Relaxed structures from a DFT study of an O vacancy near the interface of Al2O3 on GaN(0001)

They can include metastable forms and reference structures, such as a clean host or a free molecule. Learned potentials proposed many of the starting structures, and made any amorphous part.

A periodic cell (Al104Ga150H8N150O157, charge +1, net moment 1 μB), relaxed in HSE06:
569
Lattice="11.037 11.47 0 -11.92 11.47 0 -0.3313 -0.3754 23.6772" pbc="T T T"
N 0.788 10.083 0.021
N 0.363 21.574 0.042
N 2.54 4.007 0.062
N -3.625 5.476 0.064
N -1.45 7.834 0.145
N -3.168 13.936 0.121
N 8.305 13.924 0.129
N 2.084 15.472 0.077
N -0.957 16.265 0.125
N -4.04 16.984 0.06
N 0.343 1.693 0.21
N -0.515 4.761 0.195
N 4.76 6.282 0.202
N -4.537 8.556 0.153
N 6.979 8.564 0.163
N -7.576 9.376 0.19
N 3.922 9.371 0.209
N 6.103 11.641 0.243
N -5.38 11.652 0.237
N -0.105 13.159 0.189
N 4.298 17.738 0.169
N 1.693 7.059 0.264
N -2.323 10.887 0.259
N 9.17 10.901 0.282
N 1.247 18.538 0.255
N -1.857 19.315 0.29
Ga -8.928 10.642 0.748
Ga 2.539 10.621 0.736
Ga 4.712 12.942 0.675
Ga -6.749 12.966 0.68
Ga -9.756 13.677 0.709
Ga 1.716 13.659 0.697
Ga -4.545 15.221 0.686
Ga 6.909 15.194 0.695
Ga 3.868 15.937 0.748
Ga -1.004 2.995 0.811
Ga 1.245 5.243 0.818
Ga -1.9 6.035 0.774
Ga -4.93 6.75 0.767
Ga 3.48 7.585 0.833
Ga 0.305 8.339 0.775
Ga -2.781 9.062 0.826
Ga -5.808 9.837 0.828
Ga 5.681 9.829 0.846
Ga -0.516 11.333 0.779
Ga -3.61 12.201 0.842
Ga -1.434 14.486 0.773
Ga -7.603 15.952 0.761
Ga 0.79 16.717 0.802
Ga -2.327 17.487 0.809
Ga -5.349 18.232 0.79
Ga 3.041 19.05 0.821
Ga -0.085 19.838 0.835
Ga -0.944 22.814 0.81
Ga 8.7 9.093 0.885
Ga 7.861 12.196 0.858
N 2.117 2.208 2.68
N -0.977 2.966 2.749
N 4.309 4.495 2.722
N -1.865 6.024 2.733
N -4.95 6.785 2.726
N 6.535 6.791 2.747
N 0.342 8.324 2.731
N -8.932 10.631 2.712
N 2.537 10.618 2.703
N -0.525 11.373 2.724
N -6.73 12.922 2.669
N 4.74 12.907 2.664
N 1.671 13.671 2.668
N -1.413 14.447 2.723
N -4.518 15.205 2.684
N 6.952 15.192 2.685
N 3.864 15.959 2.71
N 0.79 16.735 2.744
N -0.96 22.848 2.749
N 1.237 5.261 2.754
N 3.436 7.565 2.767
N -2.751 9.085 2.768
N 8.729 9.093 2.808
N -5.829 9.86 2.762
N 5.651 9.853 2.777
N -3.628 12.165 2.77
N 7.848 12.158 2.783
N -2.3 17.491 2.759
N 2.998 19.037 2.756
N -0.08 19.805 2.77
Ga -3.634 5.5 3.346
Ga -8.482 12.413 3.346
Ga 2.985 12.401 3.336
Ga -0.088 13.163 3.35
Ga -6.275 14.694 3.338
Ga 5.192 14.681 3.329
Ga 0.361 1.699 3.371
Ga 2.555 3.98 3.373
Ga -0.537 4.757 3.377
Ga 4.763 6.279 3.367
Ga 1.666 7.051 3.386
Ga -1.421 7.806 3.377
Ga -4.514 8.568 3.382
Ga 6.963 8.571 3.413
Ga -7.604 9.359 3.368
Ga 3.866 9.357 3.375
Ga 0.789 10.101 3.381
Ga -2.298 10.876 3.373
Ga 9.184 10.884 3.4
Ga -5.406 11.659 3.361
Ga 6.064 11.654 3.37
Ga 8.282 13.95 3.379
Ga -3.188 13.955 3.368
Ga 2.106 15.443 3.356
Ga -0.974 16.222 3.388
Ga -4.072 16.975 3.367
Ga 4.321 17.741 3.352
Ga 1.235 18.514 3.392
Ga -1.855 19.278 3.391
Ga 0.361 21.584 3.402
N 0.354 1.691 5.329
N 2.544 3.982 5.332
N -0.534 4.746 5.334
N -3.628 5.511 5.301
N 4.756 6.289 5.325
N 1.661 7.037 5.338
N -1.414 7.803 5.332
N -4.51 8.583 5.331
N -7.607 9.35 5.319
N 3.862 9.348 5.327
N 0.78 10.095 5.332
N -2.296 10.876 5.326
N 9.188 10.876 5.345
N -5.399 11.65 5.313
N 6.072 11.645 5.317
N -8.491 12.407 5.309
N 2.976 12.399 5.295
N -0.096 13.158 5.309
N -3.18 13.939 5.327
N 8.297 13.934 5.33
N -6.276 14.699 5.303
N 5.195 14.687 5.288
N 2.094 15.447 5.316
N -0.978 16.217 5.343
N -4.07 16.988 5.321
N 4.317 17.753 5.307
N 1.224 18.507 5.341
N -1.854 19.276 5.341
N 0.348 21.572 5.345
N 6.968 8.584 5.354
Ga 4.314 4.502 5.94
Ga -4.947 6.789 5.932
Ga -5.839 9.864 5.945
Ga -3.627 12.147 5.949
Ga -6.724 12.918 5.941
Ga 4.736 12.91 5.939
Ga 6.957 15.203 5.936
Ga 3.868 15.962 5.918
Ga 2.993 19.03 5.944
Ga -0.085 -0.09 5.985
Ga 2.109 2.203 5.979
Ga -0.972 2.964 5.971
Ga 1.223 5.258 5.986
Ga -1.867 6.018 5.953
Ga 6.527 6.793 5.956
Ga 3.422 7.561 5.962
Ga 0.347 8.313 5.987
Ga -2.732 9.088 5.953
Ga 8.747 9.087 5.973
Ga 5.628 9.862 5.956
Ga -8.927 10.622 5.961
Ga 2.54 10.623 5.964
Ga -0.531 11.38 5.973
Ga 7.845 12.143 5.95
Ga 1.659 13.663 5.967
Ga -1.409 14.429 5.974
Ga -4.51 15.209 5.952
Ga 0.783 16.725 5.984
Ga -2.307 17.493 5.967
Ga -0.094 19.785 5.982
N 2.103 2.198 7.95
N -0.968 2.949 7.936
N -4.079 3.73 7.885
N 4.306 4.512 7.893
N -1.869 6.008 7.906
N -4.94 6.803 7.881
N 6.531 6.811 7.904
N -8.053 7.562 7.896
N 3.407 7.56 7.92
N 0.355 8.297 7.947
N -2.716 9.089 7.904
N -5.844 9.874 7.899
N 5.619 9.867 7.903
N -8.936 10.614 7.91
N 2.529 10.623 7.912
N -11.992 11.365 7.942
N -0.521 11.373 7.931
N -3.628 12.137 7.908
N 7.847 12.128 7.897
N -6.731 12.921 7.894
N 4.721 12.91 7.885
N 1.648 13.661 7.93
N -1.402 14.419 7.939
N -4.506 15.213 7.908
N 3.861 15.971 7.863
N -2.314 17.492 7.921
N -0.093 19.776 7.937
N -3.157 20.554 7.924
N 1.214 5.245 7.961
N 0.77 16.725 7.959
Ga -2.758 2.442 8.511
Ga -3.636 5.513 8.53
Ga -6.712 6.284 8.473
Ga 4.76 6.306 8.507
Ga -4.497 8.604 8.492
Ga 6.973 8.616 8.511
Ga -7.608 9.346 8.527
Ga 3.848 9.354 8.541
Ga -5.402 11.661 8.542
Ga 6.063 11.662 8.527
Ga -8.482 12.383 8.542
Ga -3.182 13.92 8.528
Ga -6.285 14.71 8.497
Ga 5.18 14.691 8.487
Ga 2.119 15.438 8.535
Ga 0.339 1.665 8.596
Ga 2.563 3.985 8.565
Ga -0.568 4.742 8.581
Ga 1.664 7.022 8.615
Ga -1.416 7.784 8.555
Ga -10.679 10.074 8.591
Ga 0.787 10.083 8.593
Ga -2.284 10.875 8.558
Ga 9.189 10.875 8.559
Ga 2.971 12.392 8.579
Ga -0.096 13.132 8.623
Ga -1.02 16.216 8.576
Ga -4.079 17.007 8.555
Ga 1.234 18.518 8.569
Ga -1.852 19.259 8.584
N -2.77 2.438 10.443
N -6.696 6.295 10.4
N 4.771 6.329 10.44
N -4.486 8.647 10.429
N 6.987 8.675 10.444
N -6.288 14.732 10.438
N 5.168 14.705 10.416
N -3.663 5.508 10.494
N -1.429 7.75 10.501
N -7.612 9.346 10.476
N 3.829 9.363 10.486
N 0.794 10.041 10.546
N -2.268 10.884 10.51
N 9.218 10.888 10.507
N -5.433 11.703 10.51
N 6.042 11.707 10.462
N -8.486 12.363 10.499
N 2.945 12.391 10.54
N -3.185 13.924 10.47
N 2.139 15.437 10.498
N -4.112 17.02 10.524
N -1.844 19.234 10.545
N 0.337 1.633 10.601
N 2.598 3.962 10.552
N -0.611 4.725 10.565
N 1.677 6.951 10.627
N -10.65 10.014 10.556
N -0.106 13.106 10.631
N -1.056 16.217 10.557
N 1.254 18.495 10.559
Ga -4.111 3.701 11.023
Ga -4.958 6.843 11.026
Ga -5.836 9.891 11.042
Ga 5.614 9.927 11.042
Ga -4.516 15.202 11.023
Ga 0.773 16.683 10.998
Ga -1.048 2.913 11.098
Ga 4.377 4.569 11.079
Ga 6.506 6.892 11.079
Ga -7.985 7.555 11.076
Ga 3.456 7.584 11.118
Ga -2.703 9.103 11.056
Ga 8.773 9.119 11.083
Ga -6.764 12.99 11.102
Ga 4.709 12.962 11.135
Ga -9.787 13.632 11.087
Ga -1.452 14.4 11.138
Ga 3.917 16.005 11.051
Ga 1.179 5.14 11.177
Ga -1.939 6.018 11.214
Ga -8.913 10.589 11.187
Ga 2.519 10.609 11.216
Ga -11.983 11.255 11.24
Ga -3.632 12.139 11.159
Ga 7.823 12.131 11.153
Ga 1.672 13.679 11.215
Ga 0.326 8.253 11.26
Ga -0.517 11.265 11.28
Ga -2.389 17.505 11.271
Ga -0.093 19.712 11.255
H -3.612 12.105 12.701
H 7.824 12.07 12.693
O -4.866 7.307 12.804
O 6.573 7.449 12.839
O 6.823 14.822 12.847
O 0.649 16.517 12.834
O 0.979 4.403 12.911
O -7.592 7.432 12.883
O 3.863 7.566 12.925
O -2.433 8.99 12.907
O -6.097 9.887 12.873
O 5.318 10.081 12.851
O 4.414 13.254 12.945
O -7.151 13.539 12.912
O -4.596 14.874 12.856
O 4.255 16.155 12.912
O -2.828 20.478 12.92
O -1.188 2.712 13.018
O -9.93 13.395 12.979
O -7.13 16.302 12.953
O -0.625 22.157 13.025
O -2.372 6.164 13.082
O -0.306 10.725 13.116
O -8.82 10.811 13.092
O 2.509 10.837 13.112
O 1.39 13.954 13.062
O -1.543 14.482 13.082
O -2.895 17.653 13.136
O -0.185 19.36 13.187
Al -3.334 7.662 13.632
Al 0.48 2.569 13.706
Al 5.122 14.706 13.741
Al -6.238 14.892 13.74
Al -3.777 19.198 13.655
Al -6.158 8.251 13.775
Al 5.296 8.493 13.808
Al 0.043 15.081 13.785
Al -2.829 2.884 13.862
Al 4.091 6.152 13.93
Al 4.159 11.04 13.905
Al -3.207 14.398 13.897
Al 3.551 17.458 13.92
Al 0.391 17.86 13.94
Al -7.245 10.701 13.951
Al -1.077 9.372 14.134
Al -8.529 13.542 14.099
Al -1.334 20.73 14.055
Al -10.321 11.233 14.211
Al 1.097 11.066 14.353
Al 1.157 4.92 14.532
Al 2.311 13.853 14.596
O -3.32 12.819 14.743
O 0.274 1.054 14.785
Al -2.041 5.743 14.795
O -4.55 8.587 14.809
O 7.004 8.691 14.844
O 8.131 12.824 14.774
O -0.741 16.721 14.818
O 1.969 17.66 14.785
O 2.56 5.905 14.866
O -6.503 11.978 14.938
Al -2.583 17.255 14.914
O -6.358 6.745 15.02
O -1.867 7.705 15.012
O -7.172 9.303 15.001
O 4.302 9.546 14.957
O -7.748 14.903 14.995
O 3.643 15.005 15.014
O -2.499 4.064 15.09
O 5.096 6.966 15.079
O 5.057 12.02 15.07
O -2.244 19.147 15.104
O 1.231 3.268 15.205
O -0.326 5.456 15.235
O 0.538 9.498 15.223
O 9.48 10.345 15.218
O -8.962 12.227 15.235
O -0.066 12.188 15.219
O 2.559 12.198 15.248
O -5.231 14.482 15.2
O 6.211 14.507 15.233
O -2.948 15.53 15.176
O -2.183 10.298 15.257
Al 9.653 12.085 15.334
O 0.258 21.299 15.258
Al -1.836 12.013 15.382
O 0.826 14.592 15.378
Al -4.987 12.678 15.561
Al 6.544 12.697 15.638
O -4.405 17.455 15.648
O -3.842 6.012 15.663
Al -3.709 9.712 15.899
Al 8.006 9.695 15.938
Al -5.009 7.29 16.107
Al 6.536 7.399 16.122
Al -3.965 4.29 16.274
Al -4.453 15.735 16.288
Al 2.506 6.543 16.541
O -4.382 11.149 16.516
Al -7.538 12.326 16.523
Al 4.034 12.332 16.545
Al 1.932 17.944 16.54
Al 0.657 2.223 16.643
Al 4.119 9.23 16.635
O 7.256 11.125 16.566
Al -0.639 16.483 16.622
O -1.096 1.658 16.732
O 2.677 8.261 16.711
Al -7.451 9.116 16.69
Al 0.132 13.398 16.668
Al -7.618 15.386 16.72
Al 3.921 15.427 16.737
Al -2.004 7.811 16.801
O -8.977 8.229 16.812
O -1.654 12.92 16.846
Al 0.885 8.809 16.906
O -2.21 17.306 16.934
Al 0.538 20.712 16.889
Al -0.243 5.4 17.04
O 0.285 17.868 16.969
Al -2.267 19.097 17.024
O 0.827 6.802 17.052
O 8.01 8.319 17.066
O -3.626 8.377 17.061
O -5.873 12.941 17.163
O -1.815 6.163 17.311
O -6.209 7.982 17.334
O 5.713 12.954 17.254
O 3.354 13.848 17.319
O -6.025 15.982 17.334
O 3.209 5.202 17.447
O 5.373 8.124 17.355
O -7.545 10.739 17.425
O -8.165 13.848 17.382
O 5.506 16.022 17.367
O 2.807 16.69 17.418
O -1.128 20.405 17.429
O 0.227 3.768 17.536
O 4.01 10.786 17.493
O -0.511 14.987 17.526
O -0.838 8.831 17.577
O -2.879 3.95 17.747
O -3.436 15.316 17.773
Al -1.949 2.514 18.01
O -10.519 12.818 17.978
Al -2.384 13.95 18.042
Al -4.857 11.897 18.067
Al 6.71 11.851 18.087
O 1.016 12.804 18.115
O 1.523 9.755 18.427
O -9.916 9.907 18.488
O -3.475 12.67 18.729
O 8.091 12.68 18.708
Al -2.851 16.855 18.692
Al -2.436 5.531 18.896
Al 2.875 13.793 19.024
O -2.21 18.695 18.969
Al -6.431 7.666 19.073
Al 5.102 7.716 19.061
Al -8.448 13.858 19.133
Al -1.635 20.818 19.112
O -5.638 10.837 19.235
Al 1.048 11.365 19.164
Al -10.397 11.518 19.162
Al 5.442 16.109 19.204
Al -5.984 16.152 19.156
O -0.663 5.097 19.346
Al -1.292 9.221 19.312
Al -7.448 10.65 19.339
O 5.936 10.828 19.281
O 1.676 15.135 19.345
O -1.071 22.534 19.318
O -0.902 2.282 19.442
Al 0.36 3.533 19.393
O 2.206 3.66 19.45
Al 2.981 5.336 19.415
O 4.691 6.037 19.392
O -7.759 8.811 19.375
O 3.776 8.84 19.427
O -2.868 10.155 19.368
O 8.695 10.154 19.359
Al 4.119 10.674 19.38
O -0.671 10.964 19.36
Al -0.156 14.92 19.398
O -1.218 16.431 19.446
Al 2.473 16.783 19.38
O 4.199 17.472 19.441
O 1.744 6.649 19.543
O -1.395 13.652 19.511
O 1.24 18.125 19.467
O -8.553 12.102 19.562
O 2.954 12.063 19.595
Al 1.48 19.931 19.646
O -1.854 7.306 19.707
Al 1.992 8.467 19.683
Al -2.102 11.945 19.658
Al 9.44 12.029 19.679
O 4.373 14.745 19.68
O -6.998 14.783 19.712
O -4.37 16.709 19.703
O -3.971 5.185 19.763
Al -0.631 18.14 19.792
O -5.016 8.133 19.928
Al -4.435 9.74 19.886
Al 7.135 9.711 19.884
Al -0.095 6.695 20
O 6.519 8.123 19.95
O -0.335 19.984 20.055
O 0.203 8.511 20.158
O -10.347 11.232 21.137
O 1.16 11.167 21.111
O 0.539 3.638 21.308
O 3.107 5.141 21.324
O -7.538 10.623 21.295
O 4.011 10.642 21.337
O 0.084 15.089 21.311
O 2.583 16.6 21.301
O -2.627 12.106 21.401
O 8.897 12.137 21.404
O -5.17 13.566 21.376
O 6.316 13.613 21.351
O -9.456 8.677 21.461
O 2.098 8.666 21.504
O -8.473 13.762 21.502
O 2.958 13.756 21.531
O -1.128 17.801 21.543
O -2.485 3.877 21.604
O -1.474 9.294 21.648
O -4.278 9.766 21.65
O 7.27 9.776 21.649
Al 4.798 14.419 21.582
Al -6.623 14.455 21.619
O -2.953 15.346 21.592
O 5.329 16.235 21.569
O -6.082 16.279 21.584
Al -3.917 5.103 21.721
O -0.587 6.236 21.679
O -6.686 7.649 21.73
Al -8.763 11.935 21.69
Al 2.721 11.92 21.659
Al -4.297 16.625 21.673
O -3.875 18.41 21.733
O -1.87 20.756 21.74
Al 2.26 3.653 21.84
O -3.557 6.879 21.768
O 4.861 7.658 21.76
Al 0.503 9.591 21.763
Al 0.039 21.102 21.769
Al -1.889 7.486 21.889
Al -4.883 8.072 21.898
Al 6.657 8.085 21.903
Al -3.555 13.614 21.912
Al 7.918 13.627 21.928
Al 1.783 15.107 21.867
Al -1.308 16.005 21.92
Al -0.842 4.487 22.028
Al 4.511 5.92 22.03
Al -7.836 9.015 22.018
Al 3.706 9.026 22.037
Al 4.01 17.369 21.984
Al -2.731 10.481 22.118
Al 8.79 10.503 22.141
Al -2.266 19.014 22.143
H -0.461 12.769 22.847
H -0.016 1.3 22.869
H 1.364 6.691 22.923
H -5.672 11.247 22.895
H 5.806 11.226 22.902
H 0.908 18.188 22.914
N 2.647 11.978 23.643
N -8.818 11.999 23.653
N 4.815 14.324 23.66
N -6.649 14.353 23.667
